Relaxed point defects in Pt3Al (Pm-3m)

Each is one defect in a periodic cell, named by the atoms that it adds and removes. Nearby atoms may have rearranged, and its site needn't be the most stable one. Unless it was free, the lattice is the bulk crystal's, which may come from another functional.

One Al vacancy (Al11Pt36), relaxed in r2SCAN:
47
Lattice="3.8894 7.7789 3.8894 3.8894 3.8894 -7.7789 -7.7789 3.8894 3.8894" pbc="T T T"
Pt 1.946 3.889 -5.836
Pt 3.889 5.83 -5.839
Pt 1.945 1.945 -3.889
Al 0.002 3.889 -3.892
Pt -1.948 5.84 -3.889
Pt 1.944 5.835 -3.89
Al -0.036 7.781 -3.888
Al 3.9 7.779 -3.9
Pt 5.839 9.728 -3.889
Pt -1.945 3.889 -1.945
Pt 1.941 3.887 -1.947
Pt -3.889 5.84 -1.948
Pt -0.002 5.831 -1.947
Pt 3.889 5.834 -1.945
Pt -1.946 7.78 -1.946
Pt 1.942 7.779 -1.942
Pt 0 9.728 -1.944
Pt 3.89 9.723 -1.944
Pt 1.947 11.671 -1.941
Al -0.001 3.849 -0.001
Al -3.892 3.889 0.002
Pt -1.947 5.831 -0.002
Pt 1.944 5.83 0
Al -3.888 7.781 -0.036
Al 0 7.779 0
Al 3.888 7.776 0.036
Pt -1.944 9.728 0
Pt 1.947 9.727 0.002
Al 0.001 11.709 0.001
Pt -3.889 1.945 1.945
Pt -5.836 3.889 1.946
Pt -1.947 3.887 1.941
Pt 1.945 3.889 1.945
Pt -3.89 5.835 1.944
Pt 0 5.83 1.944
Pt -1.942 7.779 1.942
Pt 1.946 7.778 1.946
Pt 0.002 9.727 1.947
Pt 3.889 9.718 1.948
Pt -1.941 11.671 1.947
Pt -5.839 5.83 3.889
Pt -1.945 5.834 3.889
Al -3.9 7.779 3.9
Al 0.036 7.776 3.888
Pt -1.944 9.723 3.89
Pt 1.948 9.718 3.889
Pt -3.889 9.728 5.839
